Relaxed point defects in CsBeSiH5 (P21/c)

Each is one defect in a periodic cell, named by the atoms that it adds and removes. Nearby atoms may have rearranged, and its site needn't be the most stable one. Unless it was free, the lattice is the bulk crystal's, which may come from another functional.

One Si vacancy (Be8Cs8H40Si7), relaxed in r2SCAN:
63
Lattice="-6.1568 0 -9.2037 8.8665 -7.1032 -0.019 -23.8898 0 -9.1657" pbc="T T T"
H -26.511 -1.839 -17.454
Si -27.477 -0.727 -17.13
Cs -19.804 -4.239 -16.306
Cs -23.814 -0.681 -15.829
H -27.286 -0.639 -15.633
H -17.018 -5.347 -15.087
H -13.235 -5.496 -14.564
H -22.163 -3.099 -14.64
H -16.948 -3.086 -14.579
Be -13.997 -4.342 -14.298
Be -22.097 -2.748 -13.202
H -16.91 -6.772 -12.995
H -19.186 -4.097 -13.006
H -14.047 -1.582 -12.987
H -13.953 -3.975 -12.863
H -22.823 -1.578 -12.922
H -19.017 -1.827 -12.558
Si -20 -2.96 -12.422
H -16.781 -6.679 -12.265
H -8.831 -6.441 -11.957
Cs -12.33 -6.401 -11.659
Cs -16.347 -3.055 -11.151
H -19.847 -3.284 -10.953
H -10.99 -2.793 -10.947
Si -8.651 -6.377 -10.46
H -9.607 -5.259 -10.121
H -14.721 -0.433 -10.103
H -5.775 -5.141 -9.994
H -18.34 -0.471 -10.019
H -23.602 -0.434 -10.035
H -14.612 -5.167 -9.893
Be -6.544 -6.286 -9.709
Be -15.439 -6.285 -9.6
Be -14.602 -0.796 -8.675
Be -5.717 -0.818 -8.661
H -2.762 -6.648 -8.544
H -11.637 -6.632 -8.378
H -15.341 -1.951 -8.359
H -6.462 -1.975 -8.353
H -6.444 -6.664 -8.279
H -11.543 -1.843 -8.252
H 2.494 -6.694 -8.209
Si -12.469 -0.684 -7.986
H -1.297 -4.124 -7.358
H -9.99 -3.844 -7.41
Cs -4.777 -4.233 -7.115
Cs -8.793 -0.622 -6.73
H -12.24 -0.489 -6.506
Si -9.911 -4.178 -5.94
Si -1.113 -4.226 -5.863
H -2.051 -5.364 -5.552
H -7.123 -3.099 -5.471
H 1.743 -5.489 -5.37
H -1.951 -3.05 -5.413
Be 0.991 -4.331 -5.099
Be -7.103 -2.719 -4.042
H 1.04 -3.969 -3.664
H -4.11 -3.903 -3.646
H -4.094 -1.586 -3.569
Si -5.001 -2.751 -3.244
Cs 2.619 -6.409 -2.538
Cs -1.317 -2.774 -2.005
H 7.084 -6.244 -0.791
